Relaxed structures from a DFT study of SiMe3(OH) adsorbed on bare W(110)

They can include metastable forms and reference structures, such as a clean host or a free molecule. Learned potentials proposed many of the starting structures, and made any amorphous part.

A slab (C3H10OSiW64), relaxed in r2SCAN+rVV10 with the first 32 atoms held:
79
Lattice="10.9511 0 0 -3.6504 10.3248 0 0 0 28" pbc="T T F"
W 0.913 1.291 5
W 3.65 1.291 5
W 6.388 1.291 5
W 9.126 1.291 5
W 0 3.872 5
W 2.738 3.872 5
W 5.476 3.872 5
W 8.213 3.872 5
W -0.913 6.453 5
W 1.825 6.453 5
W 4.563 6.453 5
W 7.301 6.453 5
W -1.825 9.034 5
W 0.913 9.034 5
W 3.65 9.034 5
W 6.388 9.034 5
W 0 0 7.235
W 2.738 0 7.235
W 5.476 0 7.235
W 8.213 0 7.235
W -0.913 2.581 7.235
W 1.825 2.581 7.235
W 4.563 2.581 7.235
W 7.301 2.581 7.235
W -1.825 5.162 7.235
W 0.913 5.162 7.235
W 3.65 5.162 7.235
W 6.388 5.162 7.235
W -2.738 7.744 7.235
W 0 7.744 7.235
W 2.738 7.744 7.235
W 5.476 7.744 7.235
W 0.912 1.29 9.478
W 3.65 1.292 9.474
W 6.387 1.29 9.48
W 9.125 1.289 9.478
W 0.001 3.874 9.48
W 2.725 3.882 9.485
W 5.475 3.87 9.474
W 8.213 3.871 9.477
W -0.899 6.444 9.484
W 1.826 6.453 9.475
W 4.564 6.453 9.476
W 7.302 6.453 9.474
W -1.827 9.033 9.475
W 0.912 9.036 9.475
W 3.65 9.034 9.477
W 6.388 9.033 9.481
W 5.476 0.007 11.641
W 1.817 2.559 11.624
W 4.558 2.583 11.64
W 7.295 2.579 11.648
W 10.024 2.561 11.633
W 9.109 5.146 11.625
W 3.661 5.174 11.625
W 6.389 5.162 11.638
W -2.734 7.739 11.643
W 5.482 7.746 11.644
W 0.004 7.757 11.621
W 2.748 7.759 11.629
W -0.913 10.324 11.641
W 7.299 10.318 11.648
W 8.214 0.001 11.651
W 0.916 5.167 11.759
O 0.824 5.047 13.952
H 0.223 4.298 14.089
H 3.931 5.543 14.533
H 2.085 7.963 14.619
H 3.44 3.993 15.23
H 0.414 7.804 15.165
C 3.363 5.077 15.347
Si 1.6 5.643 15.363
C 1.441 7.488 15.365
H 3.86 5.355 16.281
H 1.732 7.883 16.344
H 0.67 3.765 16.688
C 0.629 4.856 16.74
H -0.42 5.16 16.712
H 1.032 5.151 17.712

A slab (C3H10OSiW64), relaxed in r2SCAN+rVV10 with the first 32 atoms held:
79
Lattice="10.9511 0 0 -3.6504 10.3248 0 0 0 28" pbc="T T F"
W 0.913 1.291 5
W 3.65 1.291 5
W 6.388 1.291 5
W 9.126 1.291 5
W 0 3.872 5
W 2.738 3.872 5
W 5.476 3.872 5
W 8.213 3.872 5
W -0.913 6.453 5
W 1.825 6.453 5
W 4.563 6.453 5
W 7.301 6.453 5
W -1.825 9.034 5
W 0.913 9.034 5
W 3.65 9.034 5
W 6.388 9.034 5
W 0 0 7.235
W 2.738 0 7.235
W 5.476 0 7.235
W 8.213 0 7.235
W -0.913 2.581 7.235
W 1.825 2.581 7.235
W 4.563 2.581 7.235
W 7.301 2.581 7.235
W -1.825 5.162 7.235
W 0.913 5.162 7.235
W 3.65 5.162 7.235
W 6.388 5.162 7.235
W -2.738 7.744 7.235
W 0 7.744 7.235
W 2.738 7.744 7.235
W 5.476 7.744 7.235
W 0.913 1.292 9.478
W 3.651 1.291 9.48
W 6.388 1.289 9.474
W 9.126 1.291 9.478
W 0 3.873 9.481
W 2.738 3.872 9.477
W 5.477 3.87 9.475
W 8.215 3.873 9.475
W -0.914 6.453 9.474
W 1.824 6.453 9.476
W 4.563 6.453 9.475
W 7.287 6.462 9.484
W -1.825 9.035 9.477
W 0.913 9.036 9.474
W 3.663 9.024 9.484
W 6.387 9.032 9.48
W 0.015 0.02 11.633
W 2.744 0.002 11.648
W 8.221 0.023 11.624
W -0.911 2.587 11.648
W 4.563 2.574 11.641
W 7.301 2.582 11.641
W 3.64 5.146 11.629
W 6.384 5.149 11.621
W 0.905 5.159 11.643
W 9.122 5.167 11.644
W -0.002 7.744 11.638
W 2.726 7.732 11.625
W -2.722 7.76 11.625
W 1.83 10.323 11.64
W 1.824 2.579 11.651
W 5.472 7.738 11.759
O 5.554 7.863 13.951
H 6.154 8.611 14.095
H 2.445 7.334 14.513
H 4.311 4.936 14.624
H 5.979 5.113 15.17
H 2.913 8.892 15.21
C 3.003 7.809 15.329
C 4.949 5.421 15.369
Si 4.772 7.263 15.358
H 4.662 5.028 16.349
H 2.504 7.526 16.261
H 6.775 7.777 16.722
C 5.722 8.067 16.74
H 5.667 9.157 16.683
H 5.315 7.772 17.71

A slab (C3H10OSiW64), relaxed in r2SCAN+rVV10 with the first 32 atoms held:
79
Lattice="10.9511 0 0 -3.6504 10.3248 0 0 0 28" pbc="T T F"
W 0.913 1.291 5
W 3.65 1.291 5
W 6.388 1.291 5
W 9.126 1.291 5
W 0 3.872 5
W 2.738 3.872 5
W 5.476 3.872 5
W 8.213 3.872 5
W -0.913 6.453 5
W 1.825 6.453 5
W 4.563 6.453 5
W 7.301 6.453 5
W -1.825 9.034 5
W 0.913 9.034 5
W 3.65 9.034 5
W 6.388 9.034 5
W 0 0 7.235
W 2.738 0 7.235
W 5.476 0 7.235
W 8.213 0 7.235
W -0.913 2.581 7.235
W 1.825 2.581 7.235
W 4.563 2.581 7.235
W 7.301 2.581 7.235
W -1.825 5.162 7.235
W 0.913 5.162 7.235
W 3.65 5.162 7.235
W 6.388 5.162 7.235
W -2.738 7.744 7.235
W 0 7.744 7.235
W 2.738 7.744 7.235
W 5.476 7.744 7.235
W 0.913 1.29 9.477
W 3.651 1.289 9.475
W 6.389 1.292 9.475
W 9.126 1.292 9.481
W -0.001 3.872 9.476
W 2.737 3.871 9.475
W 5.462 3.881 9.485
W 8.212 3.872 9.475
W 1.838 6.443 9.485
W -0.912 6.455 9.474
W 4.561 6.45 9.48
W 7.301 6.454 9.477
W -1.824 9.035 9.48
W 0.913 9.033 9.474
W 3.65 9.035 9.478
W 6.389 9.036 9.478
W 5.476 0.001 11.641
W 8.215 0.006 11.649
W 1.815 2.565 11.628
W 4.558 2.568 11.622
W 7.297 2.586 11.644
W 10.032 2.578 11.643
W 0.901 5.15 11.625
W 6.405 5.179 11.625
W 9.124 5.162 11.639
W -2.732 7.746 11.648
W 0.005 7.742 11.64
W 2.746 7.767 11.624
W 5.491 7.765 11.633
W -0.913 10.318 11.642
W 7.3 10.323 11.651
W 3.648 5.158 11.759
O 3.737 5.295 13.949
H 4.33 6.05 14.086
H 0.667 4.634 14.533
H 2.668 2.321 14.641
H 4.315 2.59 15.21
H 1.066 6.212 15.226
C 1.205 5.135 15.346
C 3.267 2.841 15.393
Si 2.998 4.672 15.369
H 0.723 4.832 16.281
H 2.989 2.437 16.371
H 4.986 5.294 16.708
C 3.92 5.534 16.734
H 3.813 6.62 16.666
H 3.537 5.23 17.71

A slab (C3H10OSiW64), relaxed in r2SCAN+rVV10 with the first 32 atoms held:
79
Lattice="10.9511 0 0 -3.6504 10.3248 0 0 0 28" pbc="T T F"
W 0.913 1.291 5
W 3.65 1.291 5
W 6.388 1.291 5
W 9.126 1.291 5
W 0 3.872 5
W 2.738 3.872 5
W 5.476 3.872 5
W 8.213 3.872 5
W -0.913 6.453 5
W 1.825 6.453 5
W 4.563 6.453 5
W 7.301 6.453 5
W -1.825 9.034 5
W 0.913 9.034 5
W 3.65 9.034 5
W 6.388 9.034 5
W 0 0 7.235
W 2.738 0 7.235
W 5.476 0 7.235
W 8.213 0 7.235
W -0.913 2.581 7.235
W 1.825 2.581 7.235
W 4.563 2.581 7.235
W 7.301 2.581 7.235
W -1.825 5.162 7.235
W 0.913 5.162 7.235
W 3.65 5.162 7.235
W 6.388 5.162 7.235
W -2.738 7.744 7.235
W 0 7.744 7.235
W 2.738 7.744 7.235
W 5.476 7.744 7.235
W 0.913 1.292 9.474
W 3.649 1.29 9.481
W 6.387 1.289 9.478
W 9.125 1.29 9.477
W -0.013 3.881 9.484
W 2.738 3.87 9.475
W 5.475 3.871 9.478
W 8.215 3.874 9.48
W 7.314 6.444 9.483
W -0.912 6.454 9.476
W 1.827 6.453 9.475
W 4.565 6.453 9.474
W -1.826 9.036 9.476
W 0.912 9.034 9.478
W 3.65 9.033 9.48
W 6.387 9.034 9.474
W 0 0.001 11.639
W 2.737 0.007 11.644
W 1.82 2.583 11.644
W 4.558 2.578 11.648
W 7.288 2.562 11.635
W 10.029 2.56 11.625
W 6.371 5.148 11.623
W 0.926 5.168 11.618
W 3.65 5.162 11.642
W 2.745 7.746 11.641
W 5.479 7.74 11.64
W -2.732 7.758 11.622
W 0.01 7.757 11.633
W 4.563 10.319 11.648
W 5.477 0.002 11.65
W -1.821 5.171 11.76
O 9.077 5.059 13.954
H 8.609 4.223 14.107
H 0.074 7.627 14.524
H 8.026 8.021 14.59
H 0.804 6.084 14.988
Si -1.649 6.037 15.348
C 0.03 6.81 15.252
H 6.958 6.837 15.348
C 7.947 7.298 15.41
H 0.288 7.238 16.226
H 8.001 7.865 16.344
H -0.993 4.05 16.668
C 9.181 4.814 16.744
H 8.21 4.312 16.757
H -1.65 5.315 17.707

A slab (C3H10OSiW64), relaxed in rev-vdW-DF2 with the first 32 atoms held:
79
Lattice="10.9873 0 0 -3.6624 10.3589 0 0 0 28.0924" pbc="T T F"
W 0.916 1.295 5.016
W 3.662 1.295 5.016
W 6.409 1.295 5.016
W 9.156 1.295 5.016
W 0 3.885 5.016
W 2.747 3.885 5.016
W 5.494 3.885 5.016
W 8.24 3.885 5.016
W -0.916 6.474 5.016
W 1.831 6.474 5.016
W 4.578 6.474 5.016
W 7.325 6.474 5.016
W -1.831 9.064 5.016
W 0.916 9.064 5.016
W 3.662 9.064 5.016
W 6.409 9.064 5.016
W 0 0 7.259
W 2.747 0 7.259
W 5.494 0 7.259
W 8.24 0 7.259
W -0.916 2.59 7.259
W 1.831 2.59 7.259
W 4.578 2.59 7.259
W 7.325 2.59 7.259
W -1.831 5.179 7.259
W 0.916 5.179 7.259
W 3.662 5.179 7.259
W 6.409 5.179 7.259
W -2.747 7.77 7.259
W 0 7.77 7.259
W 2.747 7.77 7.259
W 5.494 7.77 7.259
W 0.916 1.295 9.504
W 3.664 1.295 9.507
W 6.41 1.293 9.502
W 9.157 1.296 9.504
W 0 3.885 9.507
W 2.747 3.885 9.504
W 5.494 3.882 9.503
W 8.242 3.886 9.501
W -0.917 6.474 9.501
W 1.829 6.474 9.502
W 4.578 6.474 9.502
W 7.311 6.483 9.511
W -1.83 9.066 9.505
W 0.917 9.065 9.502
W 3.676 9.054 9.511
W 6.407 9.061 9.509
W 0.016 0.023 11.668
W 2.753 0.003 11.68
W 8.251 0.024 11.659
W -0.915 2.597 11.68
W 1.83 2.588 11.682
W 4.578 2.582 11.676
W 7.325 2.59 11.671
W 0.91 5.177 11.675
W 3.65 5.162 11.662
W 6.401 5.165 11.656
W 9.152 5.184 11.673
W -2.727 7.786 11.658
W 0.001 7.77 11.672
W 2.736 7.758 11.655
W 1.837 10.356 11.675
W 5.491 7.765 11.78
O 5.611 7.934 13.984
H 6.158 8.743 14.084
H 5.781 4.817 14.622
H 3.016 6.236 14.706
H 7.219 5.61 15.315
C 6.134 5.469 15.44
H 2.868 7.862 15.411
C 3.381 6.893 15.512
Si 5.229 7.096 15.452
H 5.964 4.929 16.386
H 3.079 6.443 16.472
H 6.952 8.406 16.688
H 5.367 9.225 16.74
C 5.866 8.245 16.781
H 5.681 7.819 17.779

A slab (C3H10OSiW64), relaxed in vdW-DF2 with the first 32 atoms held:
79
Lattice="11.2424 0 0 -3.7475 10.5994 0 0 0 28.7448" pbc="T T F"
W 0.937 1.325 5.133
W 3.747 1.325 5.133
W 6.558 1.325 5.133
W 9.369 1.325 5.133
W 0 3.975 5.133
W 2.811 3.975 5.133
W 5.622 3.975 5.133
W 8.431 3.975 5.133
W -0.937 6.625 5.133
W 1.873 6.625 5.133
W 4.684 6.625 5.133
W 7.495 6.625 5.133
W -1.874 9.274 5.133
W 0.937 9.274 5.133
W 3.747 9.274 5.133
W 6.558 9.274 5.133
W 0 0 7.428
W 2.811 0 7.428
W 5.622 0 7.428
W 8.431 0 7.428
W -0.937 2.65 7.428
W 1.873 2.65 7.428
W 4.684 2.65 7.428
W 7.495 2.65 7.428
W -1.874 5.299 7.428
W 0.937 5.299 7.428
W 3.747 5.299 7.428
W 6.558 5.299 7.428
W -2.811 7.95 7.428
W 0 7.95 7.428
W 2.811 7.95 7.428
W 5.622 7.95 7.428
W 0.937 1.325 9.728
W 3.748 1.325 9.731
W 6.558 1.324 9.726
W 9.369 1.326 9.729
W 0 3.976 9.732
W 2.811 3.975 9.729
W 5.622 3.973 9.726
W 8.433 3.976 9.725
W -0.938 6.624 9.726
W 1.871 6.625 9.726
W 4.685 6.625 9.728
W 7.481 6.634 9.736
W -1.873 9.276 9.729
W 0.937 9.276 9.725
W 3.761 9.264 9.736
W 6.555 9.27 9.736
W 0.016 0.023 11.944
W 8.44 0.028 11.933
W 7.495 2.651 11.948
W 3.734 5.281 11.938
W 6.55 5.284 11.93
W 9.364 5.304 11.95
W 2.798 7.937 11.929
W -2.788 7.967 11.933
W 0 7.95 11.947
W 1.88 10.596 11.95
W 2.817 0.004 11.955
W 1.873 2.648 11.959
W 4.684 2.643 11.952
W -0.936 2.657 11.955
W 0.93 5.297 11.951
W 5.618 7.945 12.057
O 5.742 8.131 14.374
H 6.306 8.922 14.463
H 5.487 5.044 15.185
H 2.917 6.831 15.163
H 2.973 8.479 15.8
H 7 5.669 15.852
Si 5.232 7.426 15.885
C 3.357 7.464 15.938
C 5.912 5.68 15.967
H 5.67 5.225 16.933
H 3.002 7.096 16.907
H 7.086 8.562 17.122
H 5.632 9.573 17.103
C 5.995 8.545 17.194
H 5.737 8.192 18.197
